Relaxed point defects in Pb8Zr5Ti3O24 (Pm)

Each is one defect in a periodic cell, named by the atoms that it adds and removes. Nearby atoms may have rearranged, and its site needn't be the most stable one. Unless it was free, the lattice is the bulk crystal's, which may come from another functional.

Ni in place of one Zr atom (NiO48Pb16Ti6Zr9, charge -2, atomic moments summing to 2 μB), loosely relaxed in r2SCAN:
80
Lattice="8.1863 -8.0968 -0.0082 -8.1863 -8.0968 0.0082 -8.0481 0 -8.4191" pbc="T T T"
Pb -8.088 -6.16 -8.374
Pb -8.091 -1.944 -8.374
Pb -12.069 -10.228 -8.231
Pb -3.91 -10.18 -8.213
Pb -12.095 -6.017 -8.208
Pb -3.883 -5.969 -8.24
O -3.796 -12.145 -6.768
O -1.742 -10.127 -6.752
O -11.95 -8.113 -6.806
O -3.764 -8.074 -6.814
O -1.672 -6.067 -6.758
O -9.862 -10.127 -6.748
O -9.924 -6.066 -6.745
O -3.763 -4.05 -6.732
O -5.692 -14.099 -6.644
O -5.69 -10.191 -6.64
O -5.639 -5.986 -6.602
O -5.631 -2.109 -6.595
O -7.745 -12.143 -6.534
O 0.336 -8.242 -6.546
O -7.85 -7.954 -6.54
O -7.758 -4.045 -6.493
Ti -5.89 -12.145 -6.378
Zr -14.044 -8.068 -6.392
Zr -9.923 -8.111 -6.365
Zr -5.857 -8.127 -6.399
Zr -1.737 -8.083 -6.374
Zr -9.928 -4.049 -6.363
Ti -5.9 -4.049 -6.358
Zr -9.903 -12.146 -6.347
O -5.666 -12.143 -4.57
O -5.684 -4.049 -4.532
O -1.788 -12.137 -4.384
O -9.955 -8.105 -4.375
O -1.767 -8.084 -4.383
O 2.504 -8.135 -4.42
O -5.689 -8.045 -4.411
O -1.717 -4.048 -4.376
Pb -4.219 -6.099 -4.123
Pb -4.226 -2.01 -4.133
Pb -4.007 -14.007 -3.93
Pb -3.995 -10.311 -3.936
Pb 0.156 -10.202 -3.917
Pb -7.848 -10.125 -3.916
Pb 0.338 -6.072 -3.926
Pb -8.023 -6.002 -3.9
O 0.415 -12.14 -2.464
O -7.784 -8.079 -2.497
O 0.4 -8.116 -2.506
O 0.428 -4.045 -2.517
O -3.966 -12.146 -2.383
O -5.866 -10.13 -2.418
O 2.337 -10.138 -2.428
O -5.855 -6.051 -2.419
O 2.313 -6.06 -2.424
O -1.619 -14.153 -2.323
Ni -1.811 -12.147 -2.277
O -1.627 -10.138 -2.325
O -3.915 -8.064 -2.301
O 4.272 -8.108 -2.31
O -1.482 -6.067 -2.335
O -3.908 -4.047 -2.327
O -1.488 -2.027 -2.337
Zr -10.077 -8.087 -2.23
Zr -1.893 -8.105 -2.238
Zr -1.871 -4.048 -2.232
Ti -5.916 -8.087 -2.108
Ti 2.268 -8.118 -2.118
Ti -5.902 -4.05 -2.068
Ti -5.907 -12.147 -2.028
O 2.264 -12.143 -0.302
O -5.957 -8.128 -0.314
O 2.227 -8.071 -0.324
O 2.279 -4.045 -0.257
Pb -0.169 -14.011 -0.158
O -1.583 -12.145 -0.221
Pb -0.17 -10.281 -0.155
O -1.58 -8.071 -0.23
O 6.606 -8.123 -0.238
O -1.619 -4.045 -0.22

Ni in place of one Zr atom (NiO48Pb16Ti6Zr9), loosely relaxed in r2SCAN:
80
Lattice="8.1863 -8.0968 -0.0082 -8.1863 -8.0968 0.0082 -8.0481 0 -8.4191" pbc="T T T"
Pb -8.085 -10.202 -8.325
Pb -3.926 -10.114 -8.262
Pb -3.924 -6.066 -8.261
Pb -8.076 -5.968 -8.314
Pb -12.13 -10.23 -8.174
Pb -12.128 -5.941 -8.175
O -1.674 -10.076 -6.783
O -3.752 -8.096 -6.757
O -1.682 -6.106 -6.79
O -3.798 -12.111 -6.703
O -9.886 -10.141 -6.68
O -11.995 -8.099 -6.723
O 0.303 -8.087 -6.701
O -9.9 -6.042 -6.69
O -3.8 -4.063 -6.703
O -5.73 -14.088 -6.611
O -7.766 -12.089 -6.555
O -5.687 -10.176 -6.625
O -5.68 -6.008 -6.622
O -7.764 -4.111 -6.557
O -5.742 -2.096 -6.616
O -7.865 -8.082 -6.525
Zr -9.932 -12.183 -6.361
Zr -9.952 -8.09 -6.375
Zr -5.867 -8.092 -6.386
Zr -9.932 -3.999 -6.362
Ti -5.912 -12.148 -6.328
Zr -14.053 -8.09 -6.347
Zr -1.762 -8.09 -6.259
Ti -5.907 -4.032 -6.328
O -5.775 -12.069 -4.521
O -5.774 -4.112 -4.521
O -1.668 -12.047 -4.371
O -5.758 -8.098 -4.374
O 2.512 -8.096 -4.353
O -1.671 -4.149 -4.37
O -9.958 -8.089 -4.333
O -1.723 -8.091 -4.319
Pb -4.211 -10.236 -4.099
Pb -4.199 -5.935 -4.099
Pb -7.921 -10.04 -3.953
Pb -7.926 -6.132 -3.95
Pb -3.948 -14.354 -3.929
Pb 0.266 -10.222 -3.925
Pb 0.263 -5.955 -3.929
Pb -3.942 -1.823 -3.933
O 0.391 -12.157 -2.458
O -7.938 -8.093 -2.504
O 0.389 -4.026 -2.459
O -1.676 -14.282 -2.399
O -3.91 -12.098 -2.376
O -5.887 -10.11 -2.423
O 2.365 -10.111 -2.401
Ni -9.91 -8.091 -2.372
O 0.384 -8.096 -2.382
O 4.54 -8.091 -2.428
O -5.887 -6.079 -2.43
O 2.36 -6.077 -2.402
O -3.909 -4.094 -2.376
O -1.674 -1.901 -2.401
O -1.537 -10.132 -2.297
O -3.946 -8.092 -2.254
O -1.534 -6.053 -2.291
Zr -1.862 -12.172 -2.221
Zr -1.907 -8.091 -2.156
Zr -1.861 -4.011 -2.219
Ti -5.91 -12.148 -2.074
Ti -5.859 -8.086 -2.105
Ti 2.17 -8.087 -2.112
Ti -5.908 -4.025 -2.072
O 6.629 -8.092 -0.534
O 2.316 -12.133 -0.316
O -6.001 -8.09 -0.314
O 2.319 -8.089 -0.309
O 2.312 -4.056 -0.318
O -1.652 -12.141 -0.214
O -1.66 -8.103 -0.166
O -1.652 -4.035 -0.214
Pb -0.091 -14.342 -0.075
Pb -0.086 -1.834 -0.072

Ni in place of one Zr atom (NiO48Pb16Ti6Zr9, charge +2), loosely relaxed in r2SCAN:
80
Lattice="8.1863 -8.0968 -0.0082 -8.1863 -8.0968 0.0082 -8.0481 0 -8.4191" pbc="T T T"
Pb -4.021 -9.999 -8.403
Pb -12.208 -6.194 -8.394
Pb -7.983 -6.023 -8.389
Pb -7.984 -2.073 -8.389
Pb -8.065 -14.363 -8.307
Pb -8.064 -9.928 -8.308
Pb -12.052 -10.19 -8.185
Pb -3.866 -6.003 -8.193
O -3.747 -8.172 -6.785
O -11.933 -8.021 -6.776
O -1.46 -10.251 -6.727
O -9.932 -10.097 -6.678
O -1.746 -6.096 -6.686
O -9.646 -5.941 -6.72
Ni -9.631 -4.048 -6.697
O -7.745 -4.048 -6.691
O -3.851 -4.048 -6.672
O -5.611 -14.028 -6.606
O -5.612 -10.262 -6.607
O -7.813 -8.234 -6.63
O 0.373 -7.959 -6.637
O -5.707 -6.032 -6.635
O -5.707 -2.064 -6.634
O -7.842 -12.145 -6.472
Ti -6.059 -12.145 -6.39
Zr -1.723 -8.196 -6.384
Zr -5.819 -8.102 -6.353
Zr -9.91 -7.997 -6.375
Ti -5.886 -4.048 -6.362
Zr -9.988 -12.145 -6.304
Zr -14.005 -8.091 -6.346
O -3.168 -12.145 -6.076
O -2.207 -12.146 -4.999
O -5.673 -12.145 -4.576
O -5.774 -4.048 -4.568
O 2.449 -8.153 -4.373
O -9.861 -8.136 -4.392
O -1.676 -8.057 -4.401
O -5.737 -8.04 -4.365
O -1.749 -4.049 -4.314
Pb -4.135 -14.045 -4.109
Pb -4.135 -10.245 -4.109
Pb -7.976 -10.088 -3.959
Pb 0.321 -10.099 -3.957
Pb -7.864 -6.095 -3.95
Pb 0.21 -6.104 -3.966
Pb -4.171 -6.021 -4.027
Pb -4.171 -2.075 -4.026
O -1.694 -14.124 -2.526
O -3.9 -12.145 -2.486
O 0.305 -12.145 -2.461
O -1.695 -10.165 -2.526
O 0.397 -8.171 -2.468
O -7.789 -8.022 -2.46
O 0.425 -4.048 -2.454
O 2.299 -10.208 -2.426
O -5.84 -10.087 -2.383
O 2.346 -6.105 -2.392
O -5.887 -5.985 -2.418
O 4.272 -8.248 -2.302
Zr -1.889 -8.113 -2.252
O -3.914 -7.945 -2.293
O -1.522 -6.07 -2.322
O -3.926 -4.048 -2.331
O -1.521 -2.027 -2.322
Zr -10.077 -8.08 -2.243
Zr -1.883 -4.048 -2.201
Ti -5.92 -12.145 -2.077
Zr -1.857 -12.144 -2.052
Ti -5.911 -8.145 -2.141
Ti 2.274 -8.048 -2.149
Ti -5.973 -4.048 -1.998
O 2.3 -8.243 -0.318
O -5.886 -7.95 -0.31
O 2.336 -4.048 -0.322
O 2.326 -12.145 -0.209
O -1.612 -8.133 -0.236
O 6.574 -8.059 -0.245
O -1.838 -12.145 -0.138
O -1.58 -4.047 -0.149

Ni in place of one Zr atom (NiO48Pb16Ti6Zr9, charge +4), loosely relaxed in r2SCAN:
80
Lattice="8.1863 -8.0968 -0.0082 -8.1863 -8.0968 0.0082 -8.0481 0 -8.4191" pbc="T T T"
Pb -7.965 -9.881 -8.376
Pb -12.222 -6.111 -8.351
Pb -8.054 -14.276 -8.279
Pb -12.155 -10.129 -8.295
Pb -3.919 -9.982 -8.349
Pb -3.927 -6.004 -8.258
O -7.663 -3.911 -6.978
O -1.635 -10.222 -6.942
O -10.066 -10.13 -6.769
O 0.39 -8.133 -6.805
O -5.749 -14.004 -6.669
O -3.739 -8.09 -6.686
O -11.949 -7.866 -6.697
O -5.844 -6.03 -6.718
O -7.867 -8.265 -6.587
O -3.871 -4.192 -6.604
Ni -9.465 -3.89 -6.606
O -5.576 -2.063 -6.59
O -7.883 -11.979 -6.524
O -5.519 -10.273 -6.542
Ti -6.111 -12.105 -6.368
Zr -9.96 -8.171 -6.39
Zr -1.701 -8.187 -6.402
Zr -5.848 -8.072 -6.379
O -1.52 -6.119 -6.378
Ti -5.816 -4.034 -6.358
Zr -10.027 -12.171 -6.282
Zr -14.018 -8.08 -6.346
O -2.861 -12.947 -6.234
O -9.89 -5.714 -6.225
O -0.946 -11.703 -4.773
O -5.907 -4.137 -4.584
O -5.774 -12.203 -4.543
O -1.397 -8.495 -4.397
O -9.905 -8.359 -4.384
O -5.753 -8.052 -4.382
O 2.325 -8.124 -4.374
O -1.703 -3.855 -4.296
Pb -4.161 -14.024 -4.117
Pb -4.198 -10.117 -4.141
Pb -7.947 -5.813 -4.093
Pb -4.194 -2.036 -4.076
Pb -8.105 -10.034 -4.029
Pb -4.158 -6.082 -4.013
Pb 0.195 -6.05 -3.996
Pb 0.102 -10.085 -3.716
O -1.804 -14.137 -2.714
O 2.033 -10.233 -2.635
O -1.741 -6.072 -2.561
O -3.904 -12.148 -2.537
O 0.284 -12.244 -2.383
O -5.881 -10.131 -2.417
O 0.347 -8.151 -2.386
O -3.899 -8.095 -2.445
O -7.831 -8.03 -2.366
O 4.222 -8.371 -2.333
O 2.36 -6.153 -2.318
O -5.819 -6.021 -2.342
O 0.381 -4.218 -2.305
O -3.991 -3.909 -2.335
O -1.587 -10.176 -2.239
Zr -10.091 -8.064 -2.246
Ti -5.985 -8.075 -2.163
Ti 2.282 -8.015 -2.156
Zr -1.915 -4.027 -2.153
O -1.508 -2.024 -2.171
Ti -5.921 -12.043 -2.147
Zr -1.907 -8.068 -2.148
Zr -1.898 -12.207 -2.034
Ti -5.961 -4.1 -2.003
O 2.427 -4.036 -0.376
O 2.271 -8.306 -0.311
O -5.81 -8.075 -0.338
O 2.316 -12.064 -0.228
O -1.708 -7.975 -0.169
O 6.444 -7.897 -0.234
O -1.915 -12.413 -0.112
Pb 0.296 -5.743 -0.133
O -1.688 -4.23 -0.101
Pb 0.108 -1.932 -0.072

Ni in place of one Zr atom (NiO48Pb16Ti6Zr9, charge -4), loosely relaxed in r2SCAN:
80
Lattice="8.1863 -8.0968 -0.0082 -8.1863 -8.0968 0.0082 -8.0481 0 -8.4191" pbc="T T T"
Pb -8.045 -10.309 -8.409
Pb -12.032 -10.176 -8.327
Pb -4.009 -10.091 -8.277
Pb -7.985 -6.111 -8.257
Pb -12.245 -6.04 -8.303
Pb -3.908 -5.93 -8.256
O -1.75 -10.131 -6.989
O -9.95 -10.102 -6.874
O -3.776 -8.118 -6.798
O -3.783 -4.061 -6.768
O -5.797 -14.084 -6.665
O -3.815 -12.217 -6.736
O -11.957 -7.95 -6.67
O -5.713 -6.023 -6.662
O -5.668 -10.207 -6.623
O -7.838 -8.167 -6.623
O -7.721 -4.016 -6.611
O 0.324 -8.285 -6.538
O -9.67 -6.073 -6.459
Zr -9.969 -4.026 -6.541
O -5.651 -2.079 -6.463
Zr -9.895 -12.161 -6.365
O -7.754 -12.017 -6.425
Zr -9.94 -8.105 -6.371
Zr -1.735 -8.102 -6.378
O -1.771 -6.088 -6.419
Ti -5.894 -4.003 -6.397
Ti -5.883 -12.162 -6.305
Zr -5.854 -8.12 -6.338
Zr -14.051 -8.046 -6.347
O -1.53 -12.012 -4.564
O -5.654 -4.101 -4.552
O -5.682 -12.242 -4.515
O -1.806 -8.511 -4.396
O -9.89 -8.369 -4.369
O 2.464 -8.08 -4.384
O -5.77 -7.998 -4.36
O -1.73 -3.735 -4.38
Pb -4.228 -2.049 -4.185
Pb -4.179 -6.07 -4.084
Pb -8.24 -5.742 -4.1
Pb -7.948 -10.129 -3.96
Pb 0.452 -6.087 -3.959
Pb 0.062 -10.312 -3.95
Pb -3.885 -10.155 -3.927
Pb -3.935 -13.993 -3.816
O -1.686 -6.111 -2.693
O -1.602 -14.242 -2.463
O 0.556 -12.276 -2.482
O 0.383 -4.195 -2.504
O -5.882 -10.208 -2.377
O 2.354 -10.141 -2.42
O -7.773 -8.16 -2.379
O -3.899 -8.151 -2.378
O 0.38 -7.967 -2.444
O 2.323 -6.12 -2.408
O -3.865 -4.038 -2.397
O 4.291 -8.124 -2.324
O -5.702 -6.095 -2.291
Zr -1.829 -4.104 -2.262
O -4.053 -12.418 -2.159
Zr -10.072 -8.142 -2.234
Zr -1.85 -8.103 -2.199
O -1.212 -10.075 -2.06
Ti 2.248 -8.095 -2.135
Ti -5.933 -8.028 -2.137
Ti -5.846 -4.001 -2.086
O -1.44 -2.079 -2.129
Ti -5.934 -12.085 -1.999
Ni -2.628 -11.26 -1.949
Pb -0.193 -13.878 -0.54
O 2.282 -12.109 -0.304
O 2.273 -8.16 -0.328
O -5.909 -8.132 -0.293
O -1.673 -4.374 -0.255
O 6.6 -7.964 -0.233
O -1.743 -7.854 -0.214
O 2.242 -3.993 -0.209
O -1.589 -12.219 -0.1
Pb 0.073 -1.741 -0.017

Ni in place of one Zr atom (NiO48Pb16Ti6Zr9, charge -3, atomic moments summing to 2.9 μB), loosely relaxed in r2SCAN:
80
Lattice="8.1863 -8.0968 -0.0082 -8.1863 -8.0968 0.0082 -8.0481 0 -8.4191" pbc="T T T"
Pb -8.083 -6.164 -8.377
Pb -8.088 -1.938 -8.377
Pb -3.908 -5.973 -8.251
Pb -12.094 -10.224 -8.242
Pb -3.93 -10.184 -8.237
Pb -12.116 -6.015 -8.231
O -3.786 -12.145 -6.791
O -9.858 -10.128 -6.755
O -1.739 -10.126 -6.761
O -11.948 -8.115 -6.817
O -3.763 -8.07 -6.824
O -9.921 -6.067 -6.754
O -1.669 -6.065 -6.764
O -3.764 -4.05 -6.742
O -5.687 -14.101 -6.643
O -5.685 -10.187 -6.638
O -5.641 -5.984 -6.601
O -5.631 -2.109 -6.593
O -7.744 -12.143 -6.519
O 0.338 -8.238 -6.532
O -7.848 -7.956 -6.526
O -7.752 -4.044 -6.47
Zr -9.907 -12.145 -6.351
Ti -5.891 -12.146 -6.395
Zr -14.041 -8.071 -6.391
Zr -9.926 -8.113 -6.371
Zr -5.854 -8.123 -6.397
Zr -1.739 -8.082 -6.38
Zr -9.922 -4.049 -6.37
Ti -5.894 -4.049 -6.345
O -5.639 -12.145 -4.585
O -5.675 -4.048 -4.522
O -1.836 -12.137 -4.398
O -9.985 -8.114 -4.387
O -1.799 -8.076 -4.395
O 2.51 -8.136 -4.417
O -5.684 -8.045 -4.408
O -1.746 -4.047 -4.385
Pb -4.198 -6.118 -4.071
Pb -4.204 -1.996 -4.082
Pb -3.992 -13.989 -3.921
Pb -3.977 -10.329 -3.926
Pb 0.191 -10.207 -3.892
Pb -7.844 -10.11 -3.908
Pb 0.345 -6.086 -3.918
Pb -7.987 -5.996 -3.877
O 0.375 -12.142 -2.481
O -7.819 -8.087 -2.527
O 0.365 -8.11 -2.535
O 0.401 -4.046 -2.543
O -3.951 -12.147 -2.381
O -5.878 -10.144 -2.416
O 2.313 -10.134 -2.418
O -5.877 -6.056 -2.407
O 2.302 -6.049 -2.424
O -1.628 -14.146 -2.325
Ni -1.802 -12.147 -2.285
O -1.638 -10.146 -2.326
O -3.894 -8.054 -2.297
O 4.292 -8.12 -2.306
O -1.509 -6.07 -2.339
O -3.881 -4.048 -2.312
O -1.513 -2.025 -2.339
Zr -10.058 -8.082 -2.237
Zr -1.873 -8.112 -2.246
Zr -1.85 -4.048 -2.234
Ti -5.903 -8.09 -2.109
Ti 2.281 -8.11 -2.118
Ti -5.894 -4.049 -2.062
Ti -5.913 -12.144 -2.027
O 2.261 -12.141 -0.273
O -5.962 -8.142 -0.297
O 2.22 -8.056 -0.306
Pb -0.164 -14.005 -0.172
O -1.575 -12.147 -0.219
Pb -0.167 -10.289 -0.169
O -1.561 -8.078 -0.231
O 6.623 -8.115 -0.238
O -1.585 -4.045 -0.219
O 2.268 -4.043 -0.247

Ni in place of one Zr atom (NiO48Pb16Ti6Zr9, charge -1, atomic moments summing to 1 μB), loosely relaxed in r2SCAN:
80
Lattice="8.1863 -8.0968 -0.0082 -8.1863 -8.0968 0.0082 -8.0481 0 -8.4191" pbc="T T T"
Pb -8.077 -6.179 -8.338
Pb -3.896 -5.966 -8.258
Pb -8.083 -1.926 -8.338
Pb -12.082 -10.231 -8.249
Pb -3.895 -10.196 -8.202
Pb -12.082 -6.001 -8.193
O -9.845 -10.157 -6.788
O -11.947 -8.121 -6.794
O -3.762 -8.067 -6.802
O -1.656 -6.037 -6.798
O -3.746 -4.05 -6.757
O -7.783 -12.143 -6.65
O -3.799 -12.145 -6.708
O -1.732 -10.124 -6.711
O -9.913 -6.069 -6.706
O -5.704 -14.096 -6.643
O -5.701 -10.193 -6.639
O 0.338 -8.231 -6.561
O -7.848 -7.964 -6.554
O -5.654 -5.984 -6.618
O -5.645 -2.111 -6.609
O -7.766 -4.044 -6.455
Ti -5.908 -12.146 -6.381
Zr -14.037 -8.072 -6.389
Zr -9.927 -8.126 -6.369
Zr -5.85 -8.12 -6.395
Zr -1.74 -8.069 -6.377
Ti -5.899 -4.049 -6.354
Zr -9.918 -12.146 -6.289
Zr -9.923 -4.049 -6.32
O -5.761 -12.142 -4.578
O -5.655 -4.048 -4.538
O -9.935 -8.125 -4.375
O -1.748 -8.064 -4.382
O 2.487 -8.146 -4.415
O -5.707 -8.038 -4.405
O -1.734 -4.049 -4.358
O -1.795 -12.142 -4.3
Pb -4.186 -6.115 -4.095
Pb -4.191 -1.995 -4.107
Pb -4.047 -14.002 -3.939
Pb -4.039 -10.31 -3.941
Pb 0.254 -10.176 -3.943
Pb -7.879 -10.101 -3.892
Pb 0.311 -6.098 -3.904
Pb -7.927 -6.022 -3.928
O 0.442 -12.139 -2.509
O 0.386 -8.155 -2.497
O -7.799 -8.037 -2.489
O 0.385 -4.045 -2.48
O -1.648 -14.056 -2.364
O -4.007 -12.146 -2.412
Ni -1.744 -12.146 -2.351
O -1.654 -10.236 -2.366
O -5.904 -10.121 -2.416
O 2.358 -10.133 -2.427
O -5.832 -6.055 -2.416
O 2.277 -6.068 -2.423
O -3.91 -8.104 -2.313
O 4.277 -8.07 -2.321
O -1.531 -6.093 -2.316
O -3.895 -4.049 -2.325
O -1.534 -2.002 -2.316
Zr -10.066 -8.051 -2.23
Zr -1.881 -8.144 -2.238
Zr -1.856 -4.046 -2.173
Ti -5.907 -8.09 -2.1
Ti 2.279 -8.115 -2.11
Ti -5.873 -4.051 -2.075
Ti -5.936 -12.148 -2.026
O -1.578 -12.145 -0.471
O 2.292 -12.142 -0.305
O -5.952 -8.129 -0.311
O 2.233 -8.071 -0.321
O 2.273 -4.045 -0.259
O -1.578 -8.105 -0.236
O 6.606 -8.088 -0.244
O -1.675 -4.045 -0.163
Pb -0.109 -14.014 -0.127
Pb -0.111 -10.278 -0.123

Ni in place of one Zr atom (NiO48Pb16Ti6Zr9, charge +1, atomic moments summing to 0.9 μB), loosely relaxed in r2SCAN:
80
Lattice="8.1863 -8.0968 -0.0082 -8.1863 -8.0968 0.0082 -8.0481 0 -8.4191" pbc="T T T"
Pb -8.01 -5.98 -8.37
Pb -8.015 -2.131 -8.362
Pb -8.096 -14.341 -8.331
Pb -8.095 -9.958 -8.333
Pb -12.112 -10.187 -8.221
Pb -3.924 -6.015 -8.233
Pb -3.778 -10.307 -8.147
Pb -11.965 -5.9 -8.145
O -3.756 -8.155 -6.783
O -11.944 -8.046 -6.776
O -7.798 -4.056 -6.765
O -3.449 -12.156 -6.688
O -1.594 -10.257 -6.69
O -9.947 -10.113 -6.693
O -1.76 -6.086 -6.708
O -9.781 -5.955 -6.709
O -5.742 -6.025 -6.66
O -3.881 -4.051 -6.677
O -5.747 -2.078 -6.657
O -5.64 -14.039 -6.585
O -5.635 -10.259 -6.584
O -7.844 -8.234 -6.606
O 0.341 -7.968 -6.611
Ni -9.772 -4.063 -6.629
O -7.847 -12.148 -6.493
Ti -6.055 -12.149 -6.373
Zr -1.747 -8.156 -6.374
Zr -14.016 -8.081 -6.422
Zr -5.83 -8.117 -6.431
Zr -9.931 -8.046 -6.365
Ti -5.909 -4.054 -6.371
Zr -10.018 -12.148 -6.314
O -1.5 -12.176 -4.789
O -5.871 -4.05 -4.584
O -5.74 -12.147 -4.546
O -9.922 -8.156 -4.385
O -5.707 -8.062 -4.432
O 2.478 -8.133 -4.439
O -1.74 -8.024 -4.396
O -1.789 -4.05 -4.327
Pb -4.168 -14.052 -4.158
Pb -4.181 -10.248 -4.156
Pb 0.289 -10.207 -4.002
Pb -4.203 -6.141 -4.046
Pb -7.903 -5.986 -3.95
Pb -4.2 -1.958 -4.039
Pb -7.936 -10.035 -3.938
Pb 0.252 -6.162 -3.938
O -1.633 -14.145 -2.481
O -3.894 -12.143 -2.502
O 0.338 -12.144 -2.468
O -5.855 -10.115 -2.451
O -1.644 -10.149 -2.512
O -7.803 -8.059 -2.505
O 0.383 -8.118 -2.495
O 2.336 -6.076 -2.459
O 2.275 -10.164 -2.432
O -5.929 -6.026 -2.439
O 0.381 -4.049 -2.405
O 4.252 -8.175 -2.347
O -3.937 -8.01 -2.341
O -1.552 -6.069 -2.302
O -3.964 -4.052 -2.309
O -1.547 -2.03 -2.307
Zr -10.1 -8.093 -2.232
Zr -1.909 -8.105 -2.245
Zr -1.902 -4.051 -2.246
Ti -5.949 -12.152 -2.121
Zr -1.872 -12.144 -2.115
Ti -5.928 -8.102 -2.106
Ti 2.253 -8.102 -2.109
Ti -5.931 -4.043 -1.995
O 2.346 -4.051 -0.357
O -5.993 -8.09 -0.315
O 2.197 -8.108 -0.317
O -1.826 -12.139 -0.177
O 2.302 -12.146 -0.219
O -1.61 -8.156 -0.234
O 6.58 -8.055 -0.238
O -1.701 -4.047 -0.13

Ni in place of one Zr atom (NiO48Pb16Ti6Zr9, charge +3, atomic moments summing to 0.9 μB), loosely relaxed in r2SCAN:
80
Lattice="8.1863 -8.0968 -0.0082 -8.1863 -8.0968 0.0082 -8.0481 0 -8.4191" pbc="T T T"
Pb -3.997 -9.979 -8.404
Pb -12.185 -6.213 -8.396
Pb -7.973 -6.072 -8.407
Pb -7.973 -2.024 -8.406
Pb -8.032 -14.349 -8.284
Pb -8.032 -9.94 -8.285
Pb -12.066 -10.199 -8.17
Pb -3.879 -5.993 -8.179
O -1.504 -10.257 -6.771
O -3.742 -8.147 -6.808
O -11.929 -8.044 -6.799
O -9.688 -5.935 -6.761
Ni -9.651 -4.048 -6.774
O -9.919 -10.096 -6.669
O -1.732 -6.096 -6.675
O -3.85 -4.048 -6.662
O -5.603 -14.043 -6.604
O -5.602 -10.246 -6.604
O -7.808 -8.226 -6.608
O 0.378 -7.968 -6.616
O -5.716 -6.024 -6.615
O -5.715 -2.072 -6.614
O -7.81 -12.144 -6.452
O -3.293 -12.145 -6.486
O -7.8 -4.047 -6.519
Ti -6.021 -12.144 -6.402
Zr -1.723 -8.184 -6.384
Zr -9.909 -8.008 -6.375
Zr -9.98 -12.144 -6.307
Zr -13.994 -8.091 -6.339
Zr -5.809 -8.101 -6.347
Ti -5.916 -4.048 -6.338
O -2.653 -12.145 -5.251
O -5.601 -12.145 -4.59
O -5.749 -4.049 -4.541
O -9.878 -8.141 -4.397
O -5.705 -8.05 -4.357
O -1.693 -8.058 -4.405
O 2.48 -8.143 -4.366
O -1.736 -4.046 -4.312
Pb -4.148 -14.059 -4.033
Pb -4.15 -10.229 -4.034
Pb -7.966 -10.082 -3.967
Pb 0.362 -10.115 -3.957
Pb 0.221 -6.109 -3.973
Pb -4.148 -6.026 -4.028
Pb -4.148 -2.068 -4.027
Pb -7.823 -6.077 -3.95
O -1.71 -14.097 -2.584
O -1.709 -10.192 -2.581
O 0.404 -8.18 -2.48
O -7.782 -8.012 -2.472
O 0.439 -4.049 -2.495
O -3.893 -12.145 -2.45
O 0.324 -12.146 -2.45
O 2.317 -10.201 -2.418
O -5.844 -10.094 -2.37
O 2.342 -6.099 -2.379
O -5.868 -5.992 -2.409
O 4.283 -8.218 -2.291
Zr -1.871 -8.128 -2.257
O -3.903 -7.976 -2.282
O -1.513 -6.079 -2.317
O -3.9 -4.048 -2.307
O -1.511 -2.017 -2.315
Zr -10.057 -8.064 -2.248
Zr -1.859 -4.048 -2.231
Ti -5.926 -12.144 -2.053
Ti -5.908 -8.128 -2.128
Ti 2.278 -8.064 -2.136
Zr -1.83 -12.144 -2.012
Ti -5.943 -4.048 -1.989
O 2.285 -8.226 -0.31
O -5.901 -7.966 -0.302
O 6.607 -8.044 -0.251
O 2.274 -4.047 -0.294
O 2.349 -12.145 -0.204
O -1.579 -8.146 -0.242
O -1.426 -4.049 -0.174
O -1.792 -12.146 -0.105
